Relaxed crystal structures

Ag2HgSiSeS3 (P1), no spin, relaxed in r2SCAN:
{"group": "P1", "cell": {"a": 5.755, "b": 5.908, "c": 6.843, "alpha": 116.41, "beta": 114.68, "gamma": 89.96}, "sites": [["Ag", "1a", 0, 0, 0], ["Ag", "1a", 0.1822, 0.8187, 0.5558], ["Hg", "1a", 0.6818, 0.2425, 0.4975], ["Si", "1a", 0.48, 0.5199, 0.0098], ["Se", "1a", 0.3575, 0.4472, 0.2599], ["S", "1a", 0.8009, 0.8503, 0.2212], ["S", "1a", 0.1399, 0.5914, 0.7763], ["S", "1a", 0.5886, 0.1821, 0.8055]]}

Cu2HgSiTeS3 (Cm), relaxed in r2SCAN:
{"group": "Cm", "cell": {"a": 8.026, "b": 7.974, "c": 6.559, "beta": 125.85}, "sites": [["Cu", "4b", 0, 0.2242, 0], ["Hg", "2a", 0.4973, 0, 0.4829], ["Si", "2a", 0.9566, 0, 0.454], ["Te", "2a", 0.341, 0, 0.7562], ["S", "2a", 0.8876, 0, 0.7271], ["S", "4b", 0.3479, 0.2834, 0.2121]]}
